Relaxed structures from a DFT study of CH2CH2OH adsorbed on Ir(111)

They can include metastable forms and reference structures, such as a clean host or a free molecule. Learned potentials proposed many of the starting structures, and made any amorphous part.

A slab (C2H5Ir96O), relaxed in rev-vdW-DF2 with the first 64 atoms held:
104
Lattice="10.9144 0 0 -5.4572 9.4522 0 0 0 30" pbc="T T F"
Ir 1.364 0.788 6
Ir 4.093 0.788 6
Ir 6.822 0.788 6
Ir 9.55 0.788 6
Ir 0 3.151 6
Ir 2.729 3.151 6
Ir 5.457 3.151 6
Ir 8.186 3.151 6
Ir -1.364 5.514 6
Ir 1.364 5.514 6
Ir 4.093 5.514 6
Ir 6.822 5.514 6
Ir -2.729 7.877 6
Ir 0 7.877 6
Ir 2.729 7.877 6
Ir 5.457 7.877 6
Ir 0 0 8.228
Ir 2.729 0 8.228
Ir 5.457 0 8.228
Ir 8.186 0 8.228
Ir -1.364 2.363 8.228
Ir 1.364 2.363 8.228
Ir 4.093 2.363 8.228
Ir 6.822 2.363 8.228
Ir -2.729 4.726 8.228
Ir 0 4.726 8.228
Ir 2.729 4.726 8.228
Ir 5.457 4.726 8.228
Ir -4.093 7.089 8.228
Ir -1.364 7.089 8.228
Ir 1.364 7.089 8.228
Ir 4.093 7.089 8.228
Ir 0 1.575 10.456
Ir 2.729 1.575 10.456
Ir 5.457 1.575 10.456
Ir 8.186 1.575 10.456
Ir -1.364 3.938 10.456
Ir 1.364 3.938 10.456
Ir 4.093 3.938 10.456
Ir 6.822 3.938 10.456
Ir -2.729 6.301 10.456
Ir 0 6.301 10.456
Ir 2.729 6.301 10.456
Ir 5.457 6.301 10.456
Ir -4.093 8.665 10.456
Ir -1.364 8.665 10.456
Ir 1.364 8.665 10.456
Ir 4.093 8.665 10.456
Ir 1.364 0.788 12.684
Ir 4.093 0.788 12.684
Ir 6.822 0.788 12.684
Ir 9.55 0.788 12.684
Ir 0 3.151 12.684
Ir 2.729 3.151 12.684
Ir 5.457 3.151 12.684
Ir 8.186 3.151 12.684
Ir -1.364 5.514 12.684
Ir 1.364 5.514 12.684
Ir 4.093 5.514 12.684
Ir 6.822 5.514 12.684
Ir -2.729 7.877 12.684
Ir 0 7.877 12.684
Ir 2.729 7.877 12.684
Ir 5.457 7.877 12.684
Ir -1.356 2.365 14.9
Ir 1.369 2.365 14.895
Ir 4.097 2.36 14.894
Ir 6.828 2.361 14.897
Ir -2.718 4.725 14.898
Ir 0.009 4.74 14.92
Ir 2.728 4.733 14.915
Ir 5.459 4.724 14.901
Ir -4.085 7.087 14.901
Ir -1.348 7.081 14.917
Ir 1.361 7.078 14.93
Ir 4.083 7.078 14.929
Ir -5.454 9.446 14.894
Ir -2.723 9.445 14.901
Ir 0.004 9.445 14.894
Ir 2.731 9.443 14.899
Ir 0.014 1.567 17.081
Ir 2.742 1.565 17.082
Ir 5.469 1.572 17.079
Ir 8.2 1.571 17.084
Ir -1.363 3.92 17.076
Ir 1.378 3.898 17.072
Ir 4.114 3.915 17.082
Ir 6.833 3.931 17.083
Ir -2.725 6.29 17.078
Ir 2.758 6.299 17.126
Ir 5.489 6.293 17.081
Ir -4.083 8.659 17.081
Ir -1.357 8.673 17.078
Ir 1.372 8.692 17.072
Ir 4.113 8.674 17.077
Ir 0 6.292 17.206
O 2.619 6.239 19.339
C 0.122 6.264 19.329
H 2.615 5.273 19.51
H -0.03 5.226 19.666
H -0.72 6.862 19.714
H 1.503 7.907 19.693
C 1.399 6.83 19.903
H 1.464 6.671 20.994

A slab (C2H5Ir96O), relaxed in rev-vdW-DF2 with the first 64 atoms held:
104
Lattice="10.9144 0 0 -5.4572 9.4522 0 0 0 30" pbc="T T F"
Ir 1.364 0.788 6
Ir 4.093 0.788 6
Ir 6.822 0.788 6
Ir 9.55 0.788 6
Ir 0 3.151 6
Ir 2.729 3.151 6
Ir 5.457 3.151 6
Ir 8.186 3.151 6
Ir -1.364 5.514 6
Ir 1.364 5.514 6
Ir 4.093 5.514 6
Ir 6.822 5.514 6
Ir -2.729 7.877 6
Ir 0 7.877 6
Ir 2.729 7.877 6
Ir 5.457 7.877 6
Ir 0 0 8.228
Ir 2.729 0 8.228
Ir 5.457 0 8.228
Ir 8.186 0 8.228
Ir -1.364 2.363 8.228
Ir 1.364 2.363 8.228
Ir 4.093 2.363 8.228
Ir 6.822 2.363 8.228
Ir -2.729 4.726 8.228
Ir 0 4.726 8.228
Ir 2.729 4.726 8.228
Ir 5.457 4.726 8.228
Ir -4.093 7.089 8.228
Ir -1.364 7.089 8.228
Ir 1.364 7.089 8.228
Ir 4.093 7.089 8.228
Ir 0 1.575 10.456
Ir 2.729 1.575 10.456
Ir 5.457 1.575 10.456
Ir 8.186 1.575 10.456
Ir -1.364 3.938 10.456
Ir 1.364 3.938 10.456
Ir 4.093 3.938 10.456
Ir 6.822 3.938 10.456
Ir -2.729 6.301 10.456
Ir 0 6.301 10.456
Ir 2.729 6.301 10.456
Ir 5.457 6.301 10.456
Ir -4.093 8.665 10.456
Ir -1.364 8.665 10.456
Ir 1.364 8.665 10.456
Ir 4.093 8.665 10.456
Ir 1.364 0.788 12.684
Ir 4.093 0.788 12.684
Ir 6.822 0.788 12.684
Ir 9.55 0.788 12.684
Ir 0 3.151 12.684
Ir 2.729 3.151 12.684
Ir 5.457 3.151 12.684
Ir 8.186 3.151 12.684
Ir -1.364 5.514 12.684
Ir 1.364 5.514 12.684
Ir 4.093 5.514 12.684
Ir 6.822 5.514 12.684
Ir -2.729 7.877 12.684
Ir 0 7.877 12.684
Ir 2.729 7.877 12.684
Ir 5.457 7.877 12.684
Ir -1.357 2.362 14.895
Ir 1.372 2.357 14.905
Ir 4.099 2.354 14.899
Ir 6.824 2.354 14.901
Ir -2.719 4.727 14.901
Ir 0.004 4.733 14.916
Ir 2.733 4.724 14.901
Ir 5.462 4.721 14.898
Ir -4.086 7.09 14.894
Ir -1.36 7.098 14.917
Ir 1.361 7.088 14.905
Ir 4.097 7.087 14.899
Ir -2.715 9.444 14.913
Ir -0.01 9.439 14.921
Ir 2.73 9.448 14.897
Ir -5.446 9.451 14.903
Ir 0.012 1.569 17.083
Ir 2.745 1.573 17.08
Ir 5.474 1.584 17.077
Ir 8.203 1.568 17.08
Ir -1.355 3.923 17.079
Ir 1.385 3.92 17.084
Ir 4.107 3.931 17.083
Ir 6.835 3.928 17.085
Ir -2.745 6.282 17.071
Ir 0.023 6.282 17.106
Ir 2.752 6.295 17.083
Ir 5.468 6.292 17.079
Ir -4.088 8.653 17.079
Ir 1.408 8.665 17.07
Ir 4.112 8.658 17.083
Ir -1.348 8.653 17.215
H -0.125 6.55 19.064
C -1.127 8.498 19.317
H -0.286 9.153 19.605
H -1.759 6.451 19.799
C -0.862 7.091 19.81
H -2.042 8.894 19.784
O -0.308 7.009 21.093
H 0.381 7.694 21.18
